Relaxed structures: Cmcm VB(010) on P4mm BaTiO3(100)

9 cells of VB(010) on 5 of BaTiO3(100), with [001] along [02-1]; the film is strained by +0.8% and −1.2% in the plane and +0.2% along its normal. The learned potential PET-MAD placed the film on the substrate, for up to three pairs of terminations. DFT then relaxed up to 6 Å on each side of the interface, with the rest of the substrate held and the rest of the film rigid, and the same atoms of each slab alone.

The interface (54 B, 25 Ba, 75 O, 25 Ti and 54 V atoms), relaxed in r2SCAN+rVV10:
233
Lattice="-7.9523 4.0379 0 -3.9762 -8.0758 0 0 0 43.2" pbc="T T F"
Ba -3.967 -8.055 6.62
O -5.971 -6.108 6.575
Ba -7.943 -4.018 6.62
Ba -3.967 -4.018 6.62
O -9.947 -2.07 6.575
O -5.971 -2.07 6.575
O -1.995 -2.07 6.575
Ba -7.943 0.02 6.62
Ba -3.966 0.02 6.62
O -5.971 1.968 6.575
O -3.985 -6.096 8.486
Ti -5.949 -6.001 8.468
O -9.943 -4.107 8.478
O -5.966 -4.107 8.478
O -7.961 -2.058 8.486
O -3.985 -2.058 8.486
Ti -9.925 -1.964 8.468
Ti -5.949 -1.964 8.468
Ti -1.972 -1.964 8.468
O -9.943 -0.069 8.478
O -5.966 -0.069 8.478
O -1.99 -0.069 8.478
O -7.961 1.98 8.486
O -3.985 1.98 8.486
Ti -5.949 2.074 8.468
Ba -3.973 -8.062 10.525
O -5.966 -6.103 10.515
Ba -7.949 -4.024 10.525
Ba -3.973 -4.024 10.525
O -9.943 -2.065 10.515
O -5.966 -2.065 10.515
O -1.99 -2.065 10.515
Ba -7.949 0.014 10.525
Ba -3.973 0.014 10.525
O -5.966 1.973 10.515
O -3.976 -6.101 12.486
Ti -5.964 -5.989 12.486
O -9.94 -4.123 12.486
O -5.964 -4.123 12.486
O -7.952 -2.064 12.486
O -3.976 -2.063 12.486
Ti -9.94 -1.951 12.486
Ti -5.964 -1.951 12.486
Ti -1.988 -1.951 12.486
O -9.94 -0.085 12.486
O -5.964 -0.085 12.486
O -1.988 -0.085 12.486
O -7.952 1.974 12.486
O -3.976 1.974 12.486
Ti -5.964 2.087 12.486
Ba -3.976 -8.063 14.474
O -5.964 -6.101 14.474
Ba -7.952 -4.025 14.474
Ba -3.976 -4.025 14.474
O -9.94 -2.064 14.474
O -5.964 -2.063 14.474
O -1.988 -2.063 14.474
Ba -7.952 0.013 14.474
Ba -3.976 0.013 14.474
O -5.964 1.974 14.474
O -3.976 -6.101 16.462
Ti -5.964 -5.989 16.462
O -9.94 -4.123 16.462
O -5.964 -4.123 16.462
O -7.952 -2.064 16.462
O -3.976 -2.063 16.462
Ti -9.94 -1.951 16.462
Ti -5.964 -1.951 16.462
Ti -1.988 -1.951 16.462
O -9.94 -0.085 16.462
O -5.964 -0.085 16.462
O -1.988 -0.085 16.462
O -7.952 1.974 16.462
O -3.976 1.974 16.462
Ti -5.964 2.087 16.462
Ba -3.976 -8.063 18.45
O -5.964 -6.101 18.45
Ba -7.952 -4.025 18.45
Ba -3.976 -4.025 18.45
O -9.94 -2.064 18.45
O -5.964 -2.063 18.45
O -1.988 -2.063 18.45
Ba -7.952 0.013 18.45
Ba -3.976 0.013 18.45
O -5.964 1.974 18.45
O -3.95 -6.096 20.442
O -7.948 -2.068 20.417
Ti -9.949 -1.939 20.45
O -9.951 -0.068 20.425
O -1.981 -0.05 20.428
O -7.924 1.991 20.442
Ti -5.981 2.056 20.378
Ti -5.965 -6.002 20.46
O -9.92 -4.146 20.473
O -5.958 -4.124 20.453
Ti -6.005 -1.995 20.481
O -3.972 -2.05 20.452
Ti -2.046 -1.913 20.464
O -5.966 -0.077 20.454
O -3.961 1.957 20.48
Ba -7.999 0.003 22.242
Ba -11.874 -4.023 22.334
O -5.86 -6.108 22.449
Ba -3.955 -3.978 22.412
O -6.021 -2.123 22.413
O -9.857 -1.963 22.417
O -2.035 -1.951 22.404
Ba -7.98 -4.165 22.472
Ba -4.031 0.002 22.461
O -5.994 1.928 22.46
Ti -6.32 1.747 24.335
Ti -5.424 -6.183 24.46
O -3.539 -6.162 24.482
O -5.858 -4.305 24.472
O -8.036 -2.522 24.501
Ti -6.096 -2.333 24.53
O -4.162 -1.971 24.476
Ti -2.193 -1.784 24.51
Ti -9.647 -1.57 24.468
O -6.679 -0.218 24.534
O -2.156 0.155 24.54
O -9.74 0.326 24.469
O -8.052 2.589 24.523
O -9.395 -4.665 24.922
O -4.475 1.206 24.949
V -8.53 -3.506 26.24
V -3.245 0.785 26.285
V -8.279 3.265 26.347
V -5.768 -4.626 26.437
V -1.752 -3.426 26.444
V -4.348 -1.992 26.433
V -6.979 -0.531 26.373
V -3.151 -6.079 26.451
V -5.543 2.094 26.51
B -6.389 -2.621 27.022
B -2.374 -1.349 27.046
B -5.105 -6.713 27.079
B -3.749 -4.024 27.124
B -9.058 -1.363 27.057
B -7.659 -5.307 27.225
B -10.4 -4.011 27.22
B -5.06 -0.004 27.224
B -7.675 1.357 27.159
B -7.717 -1.992 27.997
B -3.768 -7.388 28.113
B -6.378 -6.04 28.105
B -2.423 -4.709 28.102
B -5.064 -3.325 28.092
B -1.074 -2.019 28.085
B -3.706 -0.653 28.087
B -6.368 0.705 28.147
B -9.031 -4.662 28.166
V -1.745 0.007 28.749
V -4.416 -5.365 28.791
V -7.046 -3.979 28.784
V -9.699 -2.661 28.782
V -3.063 -2.667 28.782
V -5.732 -1.335 28.783
V -8.368 0.002 28.78
V -4.377 1.37 28.828
V -7.053 2.703 28.812
V -3.739 -7.379 30.436
V -6.384 -6.034 30.432
V -2.408 -4.692 30.428
V -5.059 -3.344 30.428
V -7.711 -1.996 30.426
V -1.082 -1.999 30.424
V -3.728 -0.652 30.428
V -6.383 0.694 30.449
V -9.035 -4.689 30.452
B -4.396 -5.363 31.112
B -7.047 -4.017 31.112
B -9.698 -2.671 31.112
B -3.071 -2.671 31.112
B -5.722 -1.325 31.112
B -8.373 0.021 31.112
B -1.746 0.021 31.112
B -4.396 1.367 31.112
B -7.047 2.713 31.112
B -3.071 -6.035 32.117
B -5.722 -4.689 32.117
B -8.373 -3.344 32.117
B -1.746 -3.344 32.117
B -4.397 -1.998 32.117
B -7.048 -0.652 32.117
B -0.421 -0.651 32.117
B -3.071 0.694 32.117
B -5.722 2.04 32.117
V -5.059 -6.708 32.788
V -7.71 -5.362 32.788
V -10.361 -4.016 32.788
V -3.734 -4.016 32.788
V -6.384 -2.67 32.788
V -9.035 -1.324 32.788
V -2.408 -1.324 32.788
V -5.059 0.022 32.788
V -7.71 1.368 32.788
V -3.069 -6.035 34.421
V -5.72 -4.689 34.421
V -8.37 -3.343 34.421
V -1.744 -3.343 34.421
V -4.394 -1.997 34.421
V -7.045 -0.651 34.421
V -0.418 -0.651 34.421
V -3.069 0.694 34.421
V -5.72 2.041 34.421
B -5.058 -6.708 35.111
B -7.709 -5.362 35.111
B -10.359 -4.016 35.111
B -3.732 -4.016 35.111
B -6.383 -2.67 35.111
B -9.034 -1.324 35.111
B -2.407 -1.324 35.111
B -5.058 0.022 35.111
B -7.709 1.368 35.111
B -3.732 -7.383 36.115
B -6.383 -6.037 36.115
B -9.034 -4.691 36.115
B -2.407 -4.691 36.115
B -5.058 -3.345 36.115
B -7.709 -1.999 36.115
B -1.082 -1.999 36.115
B -3.732 -0.653 36.115
B -6.383 0.693 36.115
V -4.396 -5.362 36.687
V -7.046 -4.016 36.687
V -9.697 -2.67 36.687
V -3.07 -2.67 36.687
V -5.721 -1.324 36.687
V -8.372 0.022 36.687
V -1.745 0.022 36.687
V -4.396 1.368 36.687
V -7.046 2.714 36.687

The strained slab of Cmcm VB(010) alone (54 B and 54 V atoms), relaxed in r2SCAN+rVV10:
108
Lattice="-7.9523 4.0379 0 -3.9762 -8.0758 0 0 0 24" pbc="T T F"
V -3.076 -6.006 6.869
V -5.728 -4.66 6.869
V -8.378 -3.314 6.869
V -1.751 -3.314 6.869
V -4.402 -1.968 6.869
V -7.053 -0.622 6.869
V -0.426 -0.622 6.869
V -3.076 0.724 6.868
V -5.727 2.07 6.869
B -5.064 -6.679 7.49
B -7.715 -5.333 7.49
B -10.366 -3.987 7.49
B -3.739 -3.987 7.49
B -6.39 -2.641 7.49
B -9.041 -1.295 7.49
B -2.414 -1.295 7.49
B -5.064 0.051 7.49
B -7.715 1.397 7.49
B -3.739 -7.352 8.482
B -6.39 -6.006 8.482
B -9.041 -4.66 8.482
B -2.414 -4.66 8.482
B -5.064 -3.314 8.482
B -7.715 -1.968 8.482
B -1.088 -1.968 8.482
B -3.739 -0.622 8.482
B -6.39 0.724 8.482
V -4.402 -5.333 9.169
V -7.053 -3.987 9.169
V -9.704 -2.641 9.169
V -3.076 -2.641 9.169
V -5.727 -1.295 9.169
V -8.378 0.051 9.169
V -1.751 0.051 9.169
V -4.402 1.397 9.169
V -7.053 2.743 9.169
V -3.739 -7.352 10.825
V -6.39 -6.006 10.825
V -9.041 -4.66 10.825
V -2.414 -4.66 10.825
V -5.065 -3.314 10.825
V -7.715 -1.968 10.825
V -1.089 -1.968 10.825
V -3.739 -0.622 10.825
V -6.39 0.724 10.825
B -4.402 -5.333 11.499
B -7.053 -3.987 11.499
B -9.704 -2.641 11.499
B -3.077 -2.641 11.499
B -5.727 -1.295 11.499
B -8.378 0.051 11.499
B -1.751 0.051 11.499
B -4.402 1.397 11.499
B -7.053 2.743 11.499
B -3.077 -6.006 12.504
B -5.728 -4.66 12.504
B -8.378 -3.314 12.504
B -1.752 -3.314 12.504
B -4.402 -1.968 12.504
B -7.053 -0.622 12.504
B -0.426 -0.622 12.504
B -3.077 0.724 12.504
B -5.728 2.07 12.504
V -5.065 -6.678 13.175
V -7.715 -5.332 13.175
V -10.366 -3.986 13.175
V -3.739 -3.986 13.175
V -6.39 -2.64 13.175
V -9.041 -1.294 13.175
V -2.414 -1.294 13.175
V -5.065 0.052 13.175
V -7.715 1.398 13.175
V -3.074 -6.006 14.808
V -5.725 -4.66 14.808
V -8.376 -3.314 14.808
V -1.749 -3.314 14.808
V -4.4 -1.968 14.808
V -7.051 -0.622 14.808
V -0.424 -0.622 14.808
V -3.074 0.724 14.808
V -5.725 2.07 14.808
B -5.063 -6.678 15.498
B -7.714 -5.332 15.498
B -10.365 -3.986 15.498
B -3.738 -3.986 15.498
B -6.389 -2.64 15.498
B -9.039 -1.294 15.498
B -2.412 -1.295 15.498
B -5.063 0.051 15.498
B -7.714 1.397 15.498
B -3.738 -7.354 16.503
B -6.389 -6.008 16.503
B -9.04 -4.662 16.503
B -2.413 -4.662 16.503
B -5.063 -3.316 16.503
B -7.714 -1.97 16.503
B -1.087 -1.97 16.503
B -3.738 -0.624 16.503
B -6.389 0.722 16.503
V -4.401 -5.332 17.074
V -7.052 -3.986 17.074
V -9.703 -2.641 17.074
V -3.076 -2.641 17.074
V -5.726 -1.295 17.074
V -8.377 0.052 17.074
V -1.75 0.052 17.074
V -4.401 1.397 17.074
V -7.052 2.743 17.074
